Relaxed crystal structures

RhGa2Al (P42/mnm), relaxed in r2SCAN:
{"group": "P4_2/mnm", "cell": {"a": 6.466, "c": 6.548}, "sites": [["Rh", "4f", 0.1573, 0.1573, 0], ["Al", "4c", 0, 0.5, 0], ["Ga", "8j", 0.3528, 0.3528, 0.2521]]}

RhGaAl2 (P42/mnm), relaxed in r2SCAN:
{"group": "P4_2/mnm", "cell": {"a": 6.508, "c": 6.412}, "sites": [["Rh", "4f", 0.155, 0.155, 0], ["Ga", "4c", 0, 0.5, 0], ["Al", "8j", 0.3548, 0.3548, 0.246]]}

WGaGe2 (P42/mnm), relaxed in r2SCAN:
{"group": "P4_2/mnm", "cell": {"a": 6.702, "c": 6.758}, "sites": [["W", "4f", 0.1573, 0.1573, 0], ["Ga", "4c", 0, 0.5, 0], ["Ge", "8j", 0.3418, 0.3418, 0.2679]]}

IrGa3 (P42/mnm), relaxed in PBEsol:
{"group": "P4_2/mnm", "cell": {"a": 6.497, "c": 6.594}, "sites": [["Ir", "4f", 0.1588, 0.1588, 0], ["Ga", "4c", 0, 0.5, 0], ["Ga", "8j", 0.3592, 0.3592, 0.2446]]}

IrInGa2 (P42/mnm), relaxed in r2SCAN:
{"group": "P4_2/mnm", "cell": {"a": 6.836, "c": 6.423}, "sites": [["Ir", "4f", 0.1537, 0.1537, 0], ["In", "4c", 0, 0.5, 0], ["Ga", "8j", 0.3682, 0.3682, 0.2295]]}

OsGa2Ge (P42/mnm), relaxed in r2SCAN:
{"group": "P4_2/mnm", "cell": {"a": 6.373, "c": 7.048}, "sites": [["Os", "4f", 0.1669, 0.1669, 0], ["Ge", "4c", 0, 0.5, 0], ["Ga", "8j", 0.3515, 0.3515, 0.2627]]}

OsGa2Sn (P42/mnm), relaxed in PBEsol:
{"group": "P4_2/mnm", "cell": {"a": 6.748, "c": 6.609}, "sites": [["Os", "4f", 0.153, 0.153, 0], ["Sn", "4c", 0, 0.5, 0], ["Ga", "8j", 0.3621, 0.3621, 0.2396]]}

RuGa2Sn (P42/mnm), relaxed in r2SCAN:
{"group": "P4_2/mnm", "cell": {"a": 6.742, "c": 6.618}, "sites": [["Ru", "4f", 0.1553, 0.1553, 0], ["Sn", "4c", 0, 0.5, 0], ["Ga", "8j", 0.3635, 0.3635, 0.2405]]}
